Relaxed structures from a DFT study of one H2 molecule on free-standing graphene with a six-atom hole (one ring) whose 6 rim atoms are replaced by N

They can include metastable forms, forms that only their symmetry keeps from distorting, and reference structures, such as a clean host or a free molecule. Many lattices were held, and may come from another functional. Learned potentials proposed many of the starting structures, and made any amorphous part.

A sheet (60 C, 2 H and 6 N atoms), relaxed in r2SCAN+rVV10:
68
Lattice="14.7365 0 0 -7.3683 12.7622 0 0 0 14" pbc="T T F"
C 3.586 0.797 0.017
C 6.1 0.761 0.016
C 8.572 0.761 0.016
C 11.087 0.797 0.015
N 2.427 1.474 0.016
C 4.855 1.466 0.017
C 7.336 1.465 0.016
C 9.817 1.466 0.016
N 12.246 1.474 0.014
C 2.421 2.815 0.016
C 12.252 2.815 0.015
N -0.032 2.894 0.014
C 4.866 2.882 0.016
C 7.336 2.891 0.016
C 9.807 2.882 0.016
C -1.197 3.559 0.015
C 1.133 3.558 0.016
C 3.635 3.581 0.017
C 6.106 3.598 0.016
C 8.566 3.598 0.015
C 11.038 3.581 0.016
C -1.253 4.992 0.016
C 1.189 4.993 0.016
C 3.646 5.011 0.016
C 6.109 5.016 0.016
C 8.563 5.016 0.016
C 11.026 5.011 0.016
C -2.486 5.718 0.016
C -0.032 5.71 0.016
C 2.422 5.718 0.016
C 4.874 5.73 0.016
C 7.336 5.728 0.016
C 9.798 5.73 0.016
C -2.494 7.141 0.016
C -0.032 7.142 0.016
C 2.43 7.141 0.016
C 4.882 7.152 0.017
C 7.336 7.16 0.017
C 9.79 7.152 0.017
C -3.722 7.859 0.017
C -1.259 7.854 0.016
C 1.195 7.854 0.016
C 3.658 7.859 0.017
C 6.115 7.877 0.017
C 8.557 7.878 0.018
C -3.734 9.29 0.018
C -1.262 9.272 0.016
C 1.198 9.272 0.016
C 3.67 9.289 0.017
C 6.171 9.312 0.018
C 8.501 9.311 0.019
C -2.502 9.988 0.017
C -0.032 9.979 0.016
C 2.438 9.988 0.016
N 7.336 9.977 0.019
C -4.948 10.055 0.019
C 4.884 10.055 0.018
N -4.942 11.397 0.019
C -2.513 11.404 0.018
C -0.032 11.405 0.016
C 2.449 11.404 0.016
N 4.877 11.396 0.017
C -3.783 12.073 0.018
C -1.268 12.109 0.017
C 1.204 12.109 0.016
C 3.718 12.073 0.016
H 0.018 0.104 1.61
H -0.037 0.148 2.352

A sheet (60 C, 2 H and 6 N atoms), relaxed in r2SCAN+rVV10:
68
Lattice="14.7365 0 0 -7.3683 12.7622 0 0 0 14" pbc="T T F"
C 3.605 0.749 7.001
C 6.122 0.707 7
C 8.593 0.693 7
C 11.056 0.691 6.999
H 13.062 0.814 6.999
N 2.457 1.433 7.001
C 4.887 1.416 7
C 7.36 1.409 7
C 9.834 1.391 6.999
N 12.233 1.399 6.999
H 0.132 1.855 7.001
C 2.482 2.792 7.001
C 4.917 2.834 7
C 7.374 2.833 7
C 9.84 2.827 6.999
C 12.308 2.799 6.999
N 0.039 2.865 7.001
C -1.209 3.501 7
C 1.244 3.531 7
C 3.694 3.547 7
C 6.153 3.546 7
C 8.614 3.539 6.999
C 11.075 3.524 6.999
C -1.221 4.931 6.999
C 1.248 4.94 7
C 3.699 4.968 7
C 6.154 4.973 7
C 8.607 4.965 6.999
C 11.063 4.951 6.999
C -2.451 5.655 6.999
C 0.002 5.653 6.999
C 2.472 5.666 7
C 4.928 5.688 7
C 7.378 5.681 7
C 9.83 5.672 6.999
C -2.458 7.084 6.999
C -0.002 7.07 6.999
C 2.468 7.093 7
C 4.928 7.108 7
C 7.375 7.111 7
C 9.824 7.099 6.999
C -3.691 7.803 6.999
C -1.234 7.79 6.999
C 1.229 7.792 6.999
C 3.695 7.813 7
C 6.152 7.831 7
C 8.595 7.827 7
C -3.707 9.232 7
C -1.239 9.211 6.999
C 1.222 9.206 6.999
C 3.698 9.238 7
C 6.209 9.268 7
C 8.54 9.262 7
C -2.476 9.929 7
C -0.014 9.918 6.999
C 2.456 9.921 7
N 7.368 9.932 7
C -4.922 9.997 7
C 4.917 10.013 7
N -4.915 11.346 7.001
C -2.488 11.348 7
C -0.021 11.338 7
C 2.449 11.337 7
N 4.896 11.352 7
C -3.761 12.019 7
C -1.25 12.047 7
C 1.216 12.042 7
C 3.709 12.007 7

A sheet (60 C, 2 H and 6 N atoms), relaxed in r2SCAN+rVV10:
68
Lattice="14.7365 0 0 -7.3683 12.7622 0 0 0 14" pbc="T T F"
C 3.622 0.743 5.822
C 6.136 0.707 5.829
C 8.609 0.707 5.828
C 11.123 0.743 5.82
N 2.463 1.42 5.818
C 4.892 1.412 5.827
C 7.373 1.411 5.83
C 9.853 1.412 5.826
N 12.282 1.419 5.816
N 0.004 2.839 5.818
C 2.457 2.761 5.822
C 4.902 2.828 5.829
C 7.373 2.837 5.83
C 9.843 2.828 5.828
C 12.289 2.761 5.821
C -1.161 3.505 5.822
C 1.169 3.504 5.822
C 3.671 3.527 5.827
C 6.143 3.544 5.83
C 8.602 3.544 5.83
C 11.075 3.526 5.826
C -1.217 4.938 5.826
C 1.225 4.939 5.826
C 3.683 4.957 5.829
C 6.146 4.962 5.83
C 8.6 4.962 5.83
C 11.063 4.957 5.828
C -2.45 5.664 5.828
C 0.004 5.656 5.827
C 2.458 5.664 5.828
C 4.911 5.675 5.829
C 7.373 5.674 5.83
C 9.835 5.675 5.829
C -2.458 7.086 5.829
C 0.004 7.088 5.829
C 2.466 7.086 5.828
C 4.919 7.098 5.827
C 7.373 7.106 5.827
C 9.826 7.098 5.828
C -3.686 7.805 5.827
C -1.223 7.8 5.829
C 1.231 7.8 5.829
C 3.694 7.805 5.827
C 6.151 7.823 5.825
C 8.594 7.824 5.825
C -3.698 9.235 5.825
C -1.226 9.218 5.829
C 1.234 9.218 5.828
C 3.706 9.235 5.824
C 6.207 9.257 5.819
C 8.538 9.257 5.819
C -2.466 9.934 5.827
C 0.004 9.925 5.829
C 2.474 9.934 5.826
N 7.372 9.923 5.814
C -4.912 10.001 5.82
C 4.92 10.001 5.818
N -4.905 11.343 5.816
N 4.913 11.342 5.814
C -2.477 11.35 5.826
C 0.004 11.351 5.828
C 2.485 11.35 5.825
C -3.747 12.019 5.821
C 3.755 12.019 5.819
C -1.232 12.055 5.828
C 1.24 12.055 5.827
H 7.056 12.732 7.454
H 7.194 12.702 8.186

A sheet (60 C, 2 H and 6 N atoms), relaxed in r2SCAN+rVV10:
68
Lattice="14.7365 0 0 -7.3683 12.7622 0 0 0 14" pbc="T T F"
H -7.196 12.722 5.803
H -7.141 12.704 6.546
C 6.123 0.717 8.181
C 8.595 0.717 8.182
C 3.608 0.753 8.188
C 11.11 0.753 8.188
N 2.45 1.43 8.191
C 4.878 1.422 8.183
C 7.359 1.421 8.18
C 9.84 1.422 8.183
N 12.269 1.429 8.192
N -0.009 2.849 8.19
C 2.443 2.771 8.187
C 4.889 2.838 8.182
C 7.359 2.847 8.18
C 9.829 2.838 8.182
C 12.275 2.771 8.187
C -1.174 3.515 8.186
C 1.156 3.515 8.187
C 3.657 3.537 8.183
C 11.061 3.537 8.183
C 6.129 3.554 8.181
C 8.589 3.554 8.18
C -1.23 4.948 8.182
C 1.212 4.949 8.183
C 3.669 4.967 8.183
C 6.132 4.973 8.182
C 8.586 4.973 8.181
C 11.049 4.967 8.181
C -2.463 5.674 8.181
C -0.009 5.666 8.182
C 2.444 5.674 8.182
C 4.897 5.686 8.183
C 7.359 5.684 8.182
C 9.821 5.686 8.181
C -2.471 7.097 8.181
C -0.009 7.098 8.181
C 2.453 7.097 8.182
C 4.905 7.108 8.185
C 7.359 7.116 8.185
C 9.813 7.108 8.183
C -3.699 7.815 8.183
C -1.236 7.81 8.18
C 1.218 7.81 8.181
C 3.681 7.815 8.184
C 6.138 7.834 8.187
C 8.58 7.834 8.187
C -3.711 9.246 8.185
C -1.239 9.228 8.181
C 1.22 9.228 8.182
C 3.692 9.245 8.186
C 6.194 9.268 8.193
C 8.524 9.267 8.192
C -2.48 9.944 8.183
C -0.009 9.935 8.181
C 2.461 9.944 8.184
N 7.359 9.933 8.197
C -4.925 10.011 8.191
C 4.906 10.011 8.191
N -4.919 11.353 8.195
C -2.49 11.361 8.184
C -0.009 11.361 8.181
C 2.472 11.361 8.185
N 4.9 11.352 8.194
C -3.76 12.029 8.189
C 3.741 12.029 8.189
C -1.246 12.065 8.181
C 1.227 12.065 8.182
